Relaxed structures: R-3m GaGeTe(0001) on P21/m Zn3Mo2O9(001)

4 cells of GaGeTe(0001) on 1 of Zn3Mo2O9(001), with [10-10] along [010]; the film is strained by +1.0% and −4.8% in the plane and +1.0% along its normal. The learned potential PET-MAD placed the film on the substrate, for up to three pairs of terminations. DFT then relaxed up to 6 Å on each side of the interface, with the rest of the substrate held and the rest of the film rigid, and the same atoms of each slab alone.

The interface (16 Ga, 16 Ge, 12 Mo, 54 O, 16 Te and 18 Zn atoms), relaxed in r2SCAN+rVV10:
132
Lattice="7.0909 0 0 0 7.7214 0 0 0 57.6" pbc="T T F"
O 5.319 0.203 6.971
O 0.253 2.396 7.324
O 3.292 2.394 7.317
O 3.792 5.528 7.322
O 6.844 5.529 7.325
Zn 5.316 2.044 7.503
O 1.771 7.71 7.551
Zn 1.771 5.798 7.664
Mo 5.317 6.35 7.766
Mo 1.773 1.704 7.958
O 5.31 2.271 9.395
O 1.778 5.024 9.422
O 5.315 6.626 9.507
O 1.776 1.819 9.718
Mo 5.319 2.496 11.124
Mo 1.774 5.426 11.134
O 5.325 4.222 11.422
Zn 5.318 6.159 11.402
O 0.344 6.393 11.547
O 3.205 6.393 11.548
Zn 1.773 1.985 11.666
O 3.878 1.727 11.819
O 6.761 1.722 11.811
O 1.773 3.917 12.034
Zn 0 0.067 13.212
Zn 3.545 0.067 13.212
O 5.318 7.024 13.166
O 1.773 0.83 13.258
O 5.318 3.938 14.39
Zn 5.318 5.861 14.733
O 0.341 6.18 14.693
O 3.205 6.18 14.693
O 3.886 1.468 14.858
O 6.751 1.468 14.858
Zn 1.773 1.767 14.968
O 1.773 3.695 15.142
Mo 5.318 2.427 15.299
Mo 1.773 5.428 15.436
O 5.318 5.999 16.669
O 1.773 1.165 16.826
O 5.318 2.796 17.017
O 1.773 5.683 17.173
Mo 5.318 6.253 18.407
Mo 1.773 1.534 18.544
O 5.318 0.266 18.701
Zn 5.318 2.194 18.874
O 0.34 2.492 18.984
O 3.205 2.492 18.984
O 3.886 5.502 19.149
O 6.75 5.502 19.149
Zn 1.773 5.821 19.109
O 1.773 0.023 19.452
O 5.318 3.13 20.584
Zn 0 3.894 20.631
Zn 3.545 3.894 20.631
O 1.773 4.658 20.677
O 5.318 0.044 21.809
O 0.341 2.286 22.112
O 3.205 2.286 22.112
Zn 5.318 1.967 22.152
O 3.886 5.296 22.277
O 6.751 5.296 22.277
Zn 1.773 5.594 22.387
O 1.773 7.522 22.56
Mo 5.318 6.254 22.717
Mo 1.773 1.534 22.854
O 5.322 2.159 24.076
O 1.786 4.882 24.217
O 5.315 6.632 24.429
O 1.771 1.791 24.588
Mo 5.322 2.392 25.809
Mo 1.779 5.28 25.926
O 5.329 4.107 26.166
Zn 5.316 6.03 26.298
O 0.345 6.243 26.334
O 3.205 6.245 26.357
O 6.75 1.639 26.545
O 3.883 1.654 26.541
Zn 1.767 1.899 26.548
O 1.773 3.813 26.895
Zn 3.56 0.025 27.835
Zn 0.008 7.698 27.831
O 5.323 7.067 27.915
O 1.773 0.625 27.992
Te 0.455 2.793 30.444
Te 4.003 4.736 30.439
Te 4.017 0.909 30.608
Te 0.467 6.615 30.581
Ga 6.38 0.886 31.815
Ga 2.748 2.868 31.793
Ga 6.295 4.665 31.794
Ga 2.82 6.634 31.812
Ge 6.298 0.87 34.233
Ge 2.742 2.805 34.221
Ge 6.288 4.723 34.221
Ge 2.751 6.655 34.231
Ge 1.534 0.868 35.054
Ge 5.079 2.798 35.054
Ge 1.534 4.728 35.054
Ge 5.079 6.659 35.054
Ga 1.539 0.867 37.475
Ga 5.084 2.797 37.475
Ga 1.539 4.728 37.475
Ga 5.084 6.658 37.475
Te 3.861 0.869 38.769
Te 0.316 2.799 38.769
Te 3.861 4.729 38.769
Te 0.316 6.66 38.769
Te 1.609 0.868 42.365
Te 5.155 2.798 42.365
Te 1.609 4.729 42.365
Te 5.155 6.659 42.365
Ga 3.932 0.868 43.657
Ga 0.386 2.798 43.657
Ga 3.932 4.729 43.657
Ga 0.386 6.659 43.657
Ge 3.935 0.867 46.077
Ge 0.39 2.797 46.077
Ge 3.935 4.728 46.077
Ge 0.39 6.658 46.077
Ge 6.261 0.867 46.92
Ge 2.715 2.798 46.92
Ge 6.261 4.728 46.92
Ge 2.715 6.658 46.92
Ga 6.232 0.87 49.339
Ga 2.686 2.8 49.339
Ga 6.232 4.73 49.339
Ga 2.686 6.661 49.339
Te 1.462 0.871 50.631
Te 5.007 2.801 50.631
Te 1.462 4.731 50.631
Te 5.007 6.662 50.631

The strained slab of R-3m GaGeTe(0001) alone (16 Ga, 16 Ge and 16 Te atoms), relaxed in r2SCAN+rVV10:
48
Lattice="7.0909 0 0 0 7.7214 0 0 0 33.6" pbc="T T F"
Te 4.005 0.865 6.744
Te 0.46 2.796 6.744
Te 4.005 4.726 6.744
Te 0.46 6.656 6.744
Ga 6.331 0.866 8.037
Ga 2.785 2.796 8.037
Ga 6.331 4.726 8.037
Ga 2.785 6.657 8.037
Ge 6.292 0.866 10.461
Ge 2.747 2.797 10.461
Ge 6.292 4.727 10.461
Ge 2.747 6.657 10.461
Ge 1.534 0.866 11.29
Ge 5.079 2.797 11.29
Ge 1.534 4.727 11.29
Ge 5.079 6.657 11.29
Ga 1.539 0.866 13.71
Ga 5.084 2.796 13.71
Ga 1.539 4.726 13.71
Ga 5.084 6.657 13.71
Te 3.861 0.867 15.004
Te 0.316 2.798 15.004
Te 3.861 4.728 15.004
Te 0.316 6.658 15.004
Te 1.609 0.867 18.6
Te 5.155 2.797 18.6
Te 1.609 4.727 18.6
Te 5.155 6.658 18.6
Ga 3.931 0.867 19.892
Ga 0.386 2.797 19.892
Ga 3.931 4.727 19.892
Ga 0.386 6.658 19.892
Ge 3.935 0.866 22.312
Ge 0.389 2.796 22.312
Ge 3.935 4.726 22.312
Ge 0.389 6.657 22.312
Ge 6.26 0.866 23.155
Ge 2.715 2.796 23.155
Ge 6.26 4.727 23.155
Ge 2.715 6.657 23.155
Ga 6.231 0.868 25.574
Ga 2.686 2.799 25.574
Ga 6.231 4.729 25.574
Ga 2.686 6.659 25.574
Te 1.461 0.87 26.867
Te 5.007 2.8 26.867
Te 1.461 4.73 26.867
Te 5.007 6.661 26.867

The interface (16 Ga, 16 Ge, 12 Mo, 54 O, 16 Te and 18 Zn atoms), relaxed in r2SCAN+rVV10:
132
Lattice="7.0909 0 0 0 7.7214 0 0 0 57.6" pbc="T T F"
O 5.316 3.381 6.935
O 1.771 4.559 7.011
Zn 3.543 3.959 7.092
Zn 7.089 3.959 7.093
O 5.312 0.161 8.062
Zn 5.316 2.074 8.366
O 0.332 2.291 8.365
O 3.212 2.291 8.367
O 3.875 5.458 8.577
O 6.758 5.463 8.572
Zn 1.77 5.648 8.614
O 1.772 7.57 8.769
Mo 5.315 6.405 9.005
Mo 1.772 1.564 9.107
O 5.317 2.199 10.333
O 1.774 5.049 10.494
O 5.317 6.798 10.715
O 1.771 1.802 10.841
Mo 5.318 2.426 12.067
Mo 1.773 5.428 12.204
O 5.318 4.16 12.361
Zn 5.318 6.088 12.535
O 0.34 6.386 12.644
O 3.205 6.386 12.644
O 3.886 1.674 12.809
O 6.75 1.674 12.809
Zn 1.773 1.994 12.77
O 1.773 3.917 13.113
O 5.318 7.024 14.245
Zn 0 0.067 14.291
Zn 3.545 0.067 14.291
O 1.773 0.83 14.337
O 5.318 3.938 15.469
Zn 5.318 5.861 15.812
O 0.341 6.18 15.772
O 3.205 6.18 15.772
O 3.886 1.468 15.937
O 6.751 1.468 15.937
Zn 1.773 1.767 16.047
O 1.773 3.695 16.221
Mo 5.318 2.427 16.378
Mo 1.773 5.428 16.514
O 5.318 5.999 17.748
O 1.773 1.165 17.904
O 5.318 2.796 18.096
O 1.773 5.683 18.252
Mo 5.318 6.253 19.486
Mo 1.773 1.534 19.622
O 5.318 0.266 19.779
Zn 5.318 2.194 19.953
O 0.34 2.492 20.063
O 3.205 2.492 20.063
O 3.886 5.502 20.228
O 6.75 5.502 20.228
Zn 1.773 5.821 20.188
O 1.773 0.023 20.531
O 5.318 3.13 21.663
Zn 0 3.894 21.709
Zn 3.545 3.894 21.709
O 1.773 4.658 21.755
O 5.318 0.044 22.887
Zn 5.319 1.973 23.244
O 0.338 2.29 23.176
O 3.209 2.291 23.179
O 3.89 5.292 23.372
O 6.747 5.292 23.37
Zn 1.773 5.577 23.475
O 1.774 7.511 23.469
Mo 5.319 6.26 23.794
Mo 1.773 1.495 23.861
O 5.322 2.036 25.194
O 1.773 5.205 25.385
O 5.322 6.665 25.504
O 1.771 1.636 25.606
Mo 5.32 2.286 26.933
Mo 1.776 5.391 27.127
O 5.319 4.032 27.197
Zn 5.323 5.965 27.303
Zn 1.772 1.855 27.519
O 3.835 1.602 27.645
O 0.257 6.209 27.614
O 3.298 6.207 27.611
O 6.803 1.602 27.651
O 1.774 3.768 27.81
Te 1.808 1.403 30.508
Te 5.361 3.358 30.549
Te 5.358 7.188 30.463
Te 1.826 5.289 30.64
Ga 4.15 1.401 31.785
Ga 0.587 3.331 31.829
Ga 0.556 7.216 31.822
Ga 4.171 5.294 31.851
Ge 4.102 1.407 34.227
Ge 0.56 3.336 34.249
Ge 0.552 7.214 34.246
Ge 4.111 5.279 34.262
Ge 6.436 1.413 35.074
Ge 2.891 3.344 35.074
Ge 6.436 5.274 35.074
Ge 2.891 7.205 35.074
Ga 6.441 1.413 37.494
Ga 2.896 3.343 37.494
Ga 6.441 5.274 37.494
Ga 2.896 7.204 37.494
Te 1.673 1.414 38.788
Te 5.218 3.345 38.788
Te 1.673 5.275 38.788
Te 5.218 7.205 38.788
Te 6.512 1.414 42.384
Te 2.966 3.344 42.384
Te 6.512 5.275 42.384
Te 2.966 7.205 42.384
Ga 1.743 1.414 43.676
Ga 5.289 3.344 43.676
Ga 1.743 5.275 43.676
Ga 5.289 7.205 43.676
Ge 1.747 1.413 46.096
Ge 5.292 3.343 46.096
Ge 1.747 5.274 46.096
Ge 5.292 7.204 46.096
Ge 4.072 1.413 46.939
Ge 0.526 3.343 46.939
Ge 4.072 5.274 46.939
Ge 0.526 7.204 46.939
Ga 4.043 1.415 49.358
Ga 0.498 3.346 49.358
Ga 4.043 5.276 49.358
Ga 0.498 7.206 49.358
Te 6.364 1.417 50.651
Te 2.818 3.347 50.651
Te 6.364 5.277 50.651
Te 2.818 7.208 50.651

The interface (16 Ga, 16 Ge, 12 Mo, 54 O, 16 Te and 18 Zn atoms), relaxed in r2SCAN+rVV10:
132
Lattice="7.0909 0 0 0 7.7214 0 0 0 60.48" pbc="T T F"
O 1.774 5.267 7.707
O 5.31 1.805 7.769
O 5.32 4.227 9.211
Mo 5.317 2.444 9.326
Mo 1.773 5.644 9.345
O 0.24 6.542 9.751
O 3.308 6.542 9.752
Zn 5.317 5.953 9.921
O 3.802 1.856 10.149
O 6.835 1.854 10.143
O 1.773 4.128 10.283
Zn 1.772 2.271 10.387
Zn 3.556 0.105 11.453
Zn 7.076 0.112 11.452
O 5.318 7.033 11.517
O 1.774 0.823 11.646
O 5.316 3.938 12.714
O 0.345 6.164 13.022
O 3.201 6.163 13.02
Zn 5.317 5.869 13.081
O 3.889 1.473 13.207
O 6.748 1.477 13.202
Zn 1.773 1.754 13.347
O 1.773 3.695 13.48
Mo 5.318 2.427 13.637
Mo 1.773 5.428 13.773
O 5.318 5.999 15.007
O 1.773 1.165 15.163
O 5.318 2.796 15.355
O 1.773 5.683 15.511
Mo 5.318 6.253 16.745
Mo 1.773 1.534 16.881
O 5.318 0.266 17.038
Zn 5.318 2.194 17.212
O 0.34 2.492 17.322
O 3.205 2.492 17.322
Zn 1.773 5.821 17.447
O 3.886 5.502 17.487
O 6.75 5.502 17.487
O 1.773 0.023 17.79
O 5.318 3.13 18.922
Zn 0 3.894 18.968
Zn 3.545 3.894 18.968
O 1.773 4.658 19.014
O 5.318 0.044 20.146
O 0.341 2.286 20.45
O 3.205 2.286 20.45
Zn 5.318 1.967 20.489
O 3.886 5.296 20.615
O 6.751 5.296 20.615
Zn 1.773 5.594 20.724
O 1.773 7.522 20.898
Mo 5.318 6.254 21.055
Mo 1.773 1.534 21.192
O 5.318 2.105 22.425
O 1.773 4.992 22.582
O 5.318 6.623 22.773
O 1.773 1.789 22.929
Mo 5.318 2.359 24.163
Mo 1.773 5.361 24.3
O 5.315 4.098 24.462
Zn 5.319 6.038 24.58
O 0.348 6.321 24.73
O 3.197 6.331 24.717
O 3.891 1.614 24.914
O 6.746 1.621 24.913
Zn 1.772 1.922 24.86
O 1.777 3.856 25.233
O 5.325 6.964 26.284
O 1.763 0.749 26.427
Zn 0.014 7.669 26.479
Zn 3.526 7.662 26.453
O 5.312 3.605 27.529
Zn 5.336 5.474 27.492
O 3.282 5.867 27.677
O 0.27 5.896 27.775
Zn 1.759 1.771 28.067
O 3.782 1.201 28.176
O 6.836 1.227 28.224
Mo 5.293 2.143 28.549
Mo 1.802 5.299 28.558
O 1.795 3.523 28.727
O 1.892 5.984 30.099
O 5.237 2.641 30.159
Te 3.568 0.406 32.627
Te 3.564 4.261 32.645
Te 0.058 2.325 32.671
Te 7.085 6.192 32.659
Ga 5.885 0.405 33.945
Ga 5.886 4.253 33.942
Ga 2.345 6.195 33.922
Ga 2.368 2.329 33.955
Ge 5.857 0.404 36.367
Ge 2.319 2.331 36.373
Ge 5.859 4.259 36.365
Ge 2.312 6.194 36.354
Ge 1.101 0.402 37.192
Ge 4.646 2.332 37.192
Ge 1.101 4.262 37.192
Ge 4.646 6.192 37.192
Ga 1.106 0.401 39.613
Ga 4.651 2.331 39.613
Ga 1.106 4.261 39.613
Ga 4.651 6.192 39.613
Te 3.428 0.402 40.906
Te 6.974 2.333 40.906
Te 3.428 4.263 40.906
Te 6.974 6.194 40.906
Te 1.176 0.402 44.502
Te 4.722 2.332 44.502
Te 1.176 4.263 44.502
Te 4.722 6.193 44.502
Ga 3.499 0.402 45.794
Ga 7.044 2.332 45.794
Ga 3.499 4.263 45.794
Ga 7.044 6.193 45.794
Ge 3.502 0.401 48.214
Ge 7.047 2.331 48.214
Ge 3.502 4.262 48.214
Ge 7.047 6.192 48.214
Ge 5.827 0.401 49.057
Ge 2.282 2.331 49.057
Ge 5.827 4.262 49.057
Ge 2.282 6.192 49.057
Ga 5.798 0.403 51.476
Ga 2.253 2.334 51.476
Ga 5.798 4.264 51.476
Ga 2.253 6.194 51.476
Te 1.028 0.405 52.769
Te 4.574 2.335 52.769
Te 1.028 4.265 52.769
Te 4.574 6.196 52.769
